Relaxed structures: AgCd2CCl

One point defect at a time was put into AgCd2CCl: Cl vacancy; Cd vacancy; Cl interstitial. The perfect cell has 30 atoms. Its lattice was held, and the atoms relaxed.

AgCd2CCl (Pm), relaxed in PBE:
{"group": "Pm", "cell": {"a": 4.426, "b": 4.638, "c": 4.638, "beta": 90.0}, "sites": [["Ag", "1b", 0.7569, 0.5, 0.4998], ["C", "1b", 0.2618, 0.5, 0.5001], ["Cd", "1a", 0.2836, 0, 0.5001], ["Cd", "1b", 0.2842, 0.5, 0], ["Cl", "1a", 0.8604, 0, 0]]}

A neutral Cl vacancy in AgCd2CCl (Pm), 30-atom cell, relaxed in PBE:
29
Lattice="4.6384 -4.6384 4.4258 4.6384 4.6384 4.4258 -4.6384 0 8.8515" pbc="T T T"
Cl 0.18 0 1.274
Cd 2.401 0 3.143
C 2.377 -2.343 3.158
C 2.377 2.343 3.158
Cl 0.142 0 5.242
Ag 2.321 -2.445 5.373
Ag 2.321 2.445 5.373
Cl 4.501 0 5.536
Cd -0.021 -2.356 7.608
C 2.267 -2.352 7.589
Cd 4.639 -2.328 7.603
Cd -2.409 0 7.556
Cd 2.243 0 7.558
Cd 7.036 0 7.56
Cd 4.639 2.328 7.603
Cd -0.021 2.356 7.608
C 2.267 2.352 7.589
Cl 4.476 0 9.442
Cl -0.027 0 9.688
Ag 2.234 -2.437 9.798
Ag 2.234 2.437 9.798
Cd 0.021 -2.35 12.037
C 2.314 -2.31 12.01
Cd 2.399 0 11.981
Cd 6.878 0 11.999
C 2.314 2.31 12.01
Cd 0.021 2.35 12.037
Ag 2.406 -2.19 14.227
Ag 2.406 2.19 14.227

A neutral Cd vacancy in AgCd2CCl (Pm), 30-atom cell, relaxed in PBE:
29
Lattice="4.6384 -4.6384 4.4258 4.6384 4.6384 4.4258 -4.6384 0 8.8515" pbc="T T T"
Cl 0.269 0 0.646
C 2.36 -2.27 3.131
C 2.36 2.27 3.131
Cd 2.402 0 3.372
Ag 2.347 -2.313 5.38
Cl -0.1 0 5.358
Ag 2.347 2.313 5.38
Cl 4.683 0 5.736
Cd -0.059 -2.252 7.316
Cd -0.059 2.252 7.316
Cd 4.648 -2.381 7.429
Cd 4.648 2.381 7.429
C 2.286 -2.352 7.599
C 2.286 2.352 7.599
Cd 2.303 0 7.827
Cd 7.006 0 7.787
Cl -0.392 0 9.14
Cl 4.708 0 9.503
Ag 2.272 -2.233 9.816
Ag 2.272 2.233 9.816
Cd 0.037 -2.33 11.823
Cd 0.037 2.33 11.823
C 2.301 -2.005 11.953
C 2.301 2.005 11.953
Cd 6.862 0 12.267
Cd 2.378 0 12.778
Ag 2.327 -2.472 14.134
Ag 2.327 2.472 14.134
Cl 4.737 0 14.512

A neutral Cl interstitial in AgCd2CCl (Pm), 30-atom cell, spin-polarized, relaxed in PBE:
31
Lattice="4.6384 -4.6384 4.4258 4.6384 4.6384 4.4258 -4.6384 0 8.8515" pbc="T T T"
Cl -0.174 0 0.862
Cd 2.388 0 2.964
C 2.318 -2.23 3.129
C 2.318 2.23 3.129
Cl 4.683 0 5.272
Ag 2.318 -2.277 5.375
Ag 2.318 2.277 5.375
Cl 0.023 0 5.804
Cd 6.914 0 7.25
Cd 2.49 0 7.375
Cd -2.443 0 7.528
C 2.392 -2.321 7.589
C 2.392 2.321 7.589
Cd 4.686 -2.467 7.686
Cd 4.686 2.467 7.686
Cd -0.001 -2.11 7.812
Cd -0.001 2.11 7.812
Cl 4.822 0 8.799
Ag 2.324 -2.38 9.78
Cl 0.15 0 9.755
Ag 2.324 2.38 9.78
Cl 4.554 0 11.65
Cd 7.136 0 11.937
C 2.242 -2.357 11.989
Cd 2.014 0 11.982
C 2.242 2.357 11.989
Cd -0.056 -2.365 12.177
Cd -0.056 2.365 12.177
Ag 2.32 -2.365 14.182
Ag 2.32 2.365 14.182
Cl 4.57 0 14.746
